Relaxed point defects in Y8N7 (Fm-3m)

Each is one defect in a periodic cell, named by the atoms that it adds and removes. Nearby atoms may have rearranged, and its site needn't be the most stable one. Unless it was free, the lattice is the bulk crystal's, which may come from another functional.

One N vacancy (N27Y32), relaxed in r2SCAN:
59
Lattice="0 9.813 0 -9.813 0 0 0 0 9.813" pbc="T T T"
Y -7.312 0.007 0.007
N -4.906 0.002 0.002
Y -2.501 0.007 0.007
N -7.372 2.459 0.005
N -2.441 2.459 0.005
Y -7.412 4.906 0.001
Y -2.401 4.906 0.001
N -7.363 7.363 0.001
N -2.45 7.363 0.001
N -7.372 4.902 2.448
N -2.441 4.902 2.448
Y 0 5.011 2.391
Y -4.906 9.795 2.397
N -7.372 0.005 2.459
N -2.441 0.005 2.459
Y -7.275 2.453 2.453
N -4.906 2.453 2.453
Y -2.538 2.453 2.453
Y -4.906 4.925 2.509
Y -7.337 7.36 2.453
N -4.906 7.36 2.453
Y -2.476 7.36 2.453
N 0 7.36 2.453
Y 0 9.708 2.516
Y -7.412 0.001 4.906
Y -2.401 0.001 4.906
N -7.372 2.448 4.902
N -2.441 2.448 4.902
Y -4.906 2.509 4.925
Y -7.312 4.9 4.9
N -4.906 4.905 4.905
Y -2.501 4.9 4.9
Y -4.906 7.305 4.913
N -7.363 7.356 4.905
N -2.45 7.356 4.905
Y 0 7.405 4.932
N 0 9.811 4.908
Y 0 2.391 5.011
Y -4.906 4.913 7.305
Y 0 9.787 7.314
N -7.363 0.001 7.363
N -2.45 0.001 7.363
Y -7.337 2.453 7.36
N -4.906 2.453 7.36
Y -2.476 2.453 7.36
N 0 2.453 7.36
N -7.363 4.905 7.356
N -2.45 4.905 7.356
Y 0 4.932 7.405
Y -7.352 7.36 7.36
N -4.906 7.36 7.36
Y -2.461 7.36 7.36
N 0 7.36 7.36
Y -4.906 9.807 7.414
Y 0 2.516 9.708
Y -4.906 2.397 9.795
N 0 4.908 9.811
Y 0 7.314 9.787
Y -4.906 7.414 9.807
